Relaxed crystal structures

Cu3In2Sb4 (P4/mmm), relaxed in r2SCAN+rVV10:
{"group": "P4/mmm", "cell": {"a": 3.164, "c": 19.929}, "sites": [["Cu", "1a", 0, 0, 0], ["Cu", "2h", 0.5, 0.5, 0.0615], ["In", "2h", 0.5, 0.5, 0.2887], ["Sb", "2g", 0, 0, 0.1443], ["Sb", "2g", 0, 0, 0.4256]]}

Cu3In2Sb4 (P-42m), relaxed in r2SCAN+rVV10:
{"group": "P-42m", "cell": {"a": 5.897, "c": 6.792}, "sites": [["In", "1a", 0, 0, 0], ["In", "1d", 0.5, 0.5, 0], ["Cu", "2f", 0.5, 0, 0.5], ["Cu", "1b", 0.5, 0.5, 0.5], ["Sb", "4n", 0.2437, 0.2437, 0.2818]]}

Cu3In2Sb4 (I4/mcm), relaxed in r2SCAN+rVV10:
{"group": "I4/mcm", "cell": {"a": 6.65, "c": 16.843}, "sites": [["Cu", "4a", 0, 0, 0.25], ["Cu", "8f", 0, 0, 0.0813], ["In", "8h", 0.1637, 0.6637, 0], ["Sb", "16l", 0.1603, 0.6603, 0.3386]]}

Cu3In2Sb4 (P3), relaxed in r2SCAN+rVV10:
{"group": "P3", "cell": {"a": 4.475, "c": 106.442}, "sites": [["Cu", "3d", 0.335, 0.0032, 0], ["Cu", "3d", 0.6697, 0.0012, 0.0189], ["Cu", "1a", 0, 0, 0.038], ["Cu", "1b", "1/3", "2/3", 0.0377], ["Cu", "1c", "2/3", "1/3", 0.0379], ["Cu", "3d", 0.3344, -0.0011, 0.0568], ["Cu", "3d", 0.6686, 0.0004, 0.0758], ["Cu", "1a", 0, 0, 0.095], ["Cu", "1b", "1/3", "2/3", 0.0946], ["Cu", "1c", "2/3", "1/3", 0.0946], ["Cu", "3d", 0.337, -0.0009, 0.1137], ["Cu", "3d", 0.6664, 0.0009, 0.1325], ["Sb", "1a", 0, 0, 0.1535], ["In", "1b", "1/3", "2/3", 0.1643], ["Sb", "1b", "1/3", "2/3", 0.1909], ["In", "1c", "2/3", "1/3", 0.2005], ["Sb", "1c", "2/3", "1/3", 0.227], ["In", "1a", 0, 0, 0.2366], ["Sb", "1a", 0, 0, 0.263], ["In", "1b", "1/3", "2/3", 0.2726], ["Sb", "1b", "1/3", "2/3", 0.2991], ["In", "1c", "2/3", "1/3", 0.3087], ["Sb", "1c", "2/3", "1/3", 0.3351], ["In", "1a", 0, 0, 0.3447], ["Sb", "1a", 0, 0, 0.3711], ["In", "1b", "1/3", "2/3", 0.3807], ["Sb", "1b", "1/3", "2/3", 0.4072], ["In", "1c", "2/3", "1/3", 0.4168], ["Sb", "1c", "2/3", "1/3", 0.4432], ["In", "1a", 0, 0, 0.4528], ["Sb", "1a", 0, 0, 0.4793], ["In", "1b", "1/3", "2/3", 0.4889], ["Sb", "1b", "1/3", "2/3", 0.5153], ["In", "1c", "2/3", "1/3", 0.5249], ["Sb", "1c", "2/3", "1/3", 0.5514], ["In", "1a", 0, 0, 0.561], ["Sb", "1a", 0, 0, 0.5874], ["In", "1b", "1/3", "2/3", 0.597], ["Sb", "1b", "1/3", "2/3", 0.6235], ["In", "1c", "2/3", "1/3", 0.6331], ["Sb", "1c", "2/3", "1/3", 0.6595], ["In", "1a", 0, 0, 0.6691], ["Sb", "1a", 0, 0, 0.6957], ["In", "1b", "1/3", "2/3", 0.7053], ["Sb", "1b", "1/3", "2/3", 0.732], ["Sb", "1c", "2/3", "1/3", 0.7449], ["Sb", "1a", 0, 0, 0.764], ["Sb", "1b", "1/3", "2/3", 0.7778], ["Sb", "1c", "2/3", "1/3", 0.7971], ["Sb", "1a", 0, 0, 0.8109], ["Sb", "1b", "1/3", "2/3", 0.8307], ["Sb", "1c", "2/3", "1/3", 0.8445], ["Sb", "1a", 0, 0, 0.8645], ["Sb", "1b", "1/3", "2/3", 0.8783], ["Sb", "1c", "2/3", "1/3", 0.8983], ["Sb", "1a", 0, 0, 0.9121], ["Sb", "1b", "1/3", "2/3", 0.9318], ["Sb", "1c", "2/3", "1/3", 0.9458], ["Sb", "1a", 0, 0, 0.9649], ["Sb", "1b", "1/3", "2/3", 0.9792]]}

Cu3In2Sb4 (P3), relaxed in r2SCAN+rVV10:
{"group": "P3", "cell": {"a": 4.484, "c": 105.48}, "sites": [["Cu", "1b", "1/3", "2/3", 0.0006], ["Cu", "1c", "2/3", "1/3", 0], ["Cu", "3d", 0.3295, 0.0022, 0.0191], ["Cu", "3d", 0.6644, -0.001, 0.0381], ["Cu", "1a", 0, 0, 0.057], ["Cu", "1b", "1/3", "2/3", 0.0573], ["Cu", "1c", "2/3", "1/3", 0.0572], ["Cu", "3d", 0.3318, -0.0001, 0.0762], ["Cu", "3d", 0.6632, -0.0005, 0.0954], ["Cu", "3d", 0.3303, 0.0022, 0.1144], ["Cu", "1b", "1/3", "2/3", 0.1332], ["Cu", "1c", "2/3", "1/3", 0.1339], ["Sb", "1a", 0, 0, 0.1383], ["Cu", "1b", "1/3", "2/3", 0.1712], ["Sb", "1c", "2/3", "1/3", 0.1646], ["In", "1a", 0, 0, 0.1803], ["Sb", "1a", 0, 0, 0.2071], ["In", "1b", "1/3", "2/3", 0.2168], ["Sb", "1b", "1/3", "2/3", 0.2435], ["In", "1c", "2/3", "1/3", 0.2531], ["Sb", "1c", "2/3", "1/3", 0.2798], ["In", "1a", 0, 0, 0.2895], ["Sb", "1a", 0, 0, 0.3162], ["In", "1b", "1/3", "2/3", 0.3258], ["Sb", "1b", "1/3", "2/3", 0.3525], ["In", "1c", "2/3", "1/3", 0.3621], ["Sb", "1c", "2/3", "1/3", 0.3888], ["In", "1a", 0, 0, 0.3985], ["Sb", "1a", 0, 0, 0.4251], ["In", "1b", "1/3", "2/3", 0.4348], ["Sb", "1b", "1/3", "2/3", 0.4615], ["In", "1c", "2/3", "1/3", 0.4711], ["Sb", "1c", "2/3", "1/3", 0.4978], ["In", "1a", 0, 0, 0.5074], ["Sb", "1a", 0, 0, 0.5341], ["In", "1b", "1/3", "2/3", 0.5438], ["Sb", "1b", "1/3", "2/3", 0.5704], ["In", "1c", "2/3", "1/3", 0.5801], ["Sb", "1c", "2/3", "1/3", 0.6068], ["In", "1a", 0, 0, 0.6164], ["Sb", "1a", 0, 0, 0.6431], ["In", "1b", "1/3", "2/3", 0.6527], ["Sb", "1b", "1/3", "2/3", 0.6795], ["In", "1c", "2/3", "1/3", 0.6891], ["Sb", "1c", "2/3", "1/3", 0.7159], ["In", "1a", 0, 0, 0.7255], ["Sb", "1a", 0, 0, 0.7524], ["Sb", "1b", "1/3", "2/3", 0.7655], ["Sb", "1c", "2/3", "1/3", 0.7846], ["Sb", "1a", 0, 0, 0.7985], ["Sb", "1b", "1/3", "2/3", 0.8179], ["Sb", "1c", "2/3", "1/3", 0.8318], ["Sb", "1a", 0, 0, 0.8515], ["Sb", "1b", "1/3", "2/3", 0.8655], ["Sb", "1c", "2/3", "1/3", 0.8851], ["Sb", "1a", 0, 0, 0.8992], ["Sb", "1b", "1/3", "2/3", 0.9183], ["Sb", "1c", "2/3", "1/3", 0.9326], ["Sb", "1a", 0, 0, 0.9509], ["Sb", "1b", "1/3", "2/3", 0.9663], ["Cu", "1c", "2/3", "1/3", 0.9765], ["Sb", "1a", 0, 0, 0.9931]]}

Cu3In2Sb4 (Pbca), relaxed in r2SCAN+rVV10:
{"group": "Pbca", "cell": {"a": 6.341, "b": 6.546, "c": 19.152}, "sites": [["Cu", "4a", 0, 0, 0], ["Cu", "8c", 0.032, -0.0537, 0.3321], ["In", "8c", 0.3527, 0.2984, 0.1272], ["Sb", "8c", 0.3686, 0.3641, 0.4594], ["Sb", "8c", 0.3948, 0.4142, 0.7849]]}

CuSb2 (Pa-3), relaxed in r2SCAN+rVV10:
{"group": "Pa-3", "cell": {"a": 6.413}, "sites": [["Cu", "4a", 0, 0, 0], ["Sb", "8c", 0.3702, 0.3702, 0.3702]]}

Cu3In2Sb4 (C2/m), relaxed in r2SCAN+rVV10:
{"group": "C2/m", "cell": {"a": 87.976, "b": 4.257, "c": 4.401, "beta": 90.08}, "sites": [["Cu", "4i", 0.2145, 0, 0.4169], ["Cu", "4i", 0.2286, 0, 0.9119], ["Cu", "4i", 0.2428, 0, 0.4141], ["Cu", "4i", 0.2569, 0, 0.9189], ["Cu", "4i", 0.2711, 0, 0.4224], ["Cu", "4i", 0.2848, 0, 0.9259], ["In", "4i", 0.0901, 0, 0.9148], ["In", "4i", 0.1584, 0, 0.9252], ["In", "4i", 0.3075, 0, 0.5391], ["In", "4i", 0.375, 0, 0.5736], ["Sb", "4i", 0.019, 0, 0.9533], ["Sb", "4i", 0.0521, 0, 0.9688], ["Sb", "4i", 0.1236, 0, 0.9259], ["Sb", "4i", 0.197, 0, 0.9206], ["Sb", "4i", 0.3399, 0, 0.578], ["Sb", "4i", 0.413, 0, 0.5783], ["Sb", "4i", 0.4455, 0, 0.5821], ["Sb", "4i", 0.4835, 0, 0.494]]}
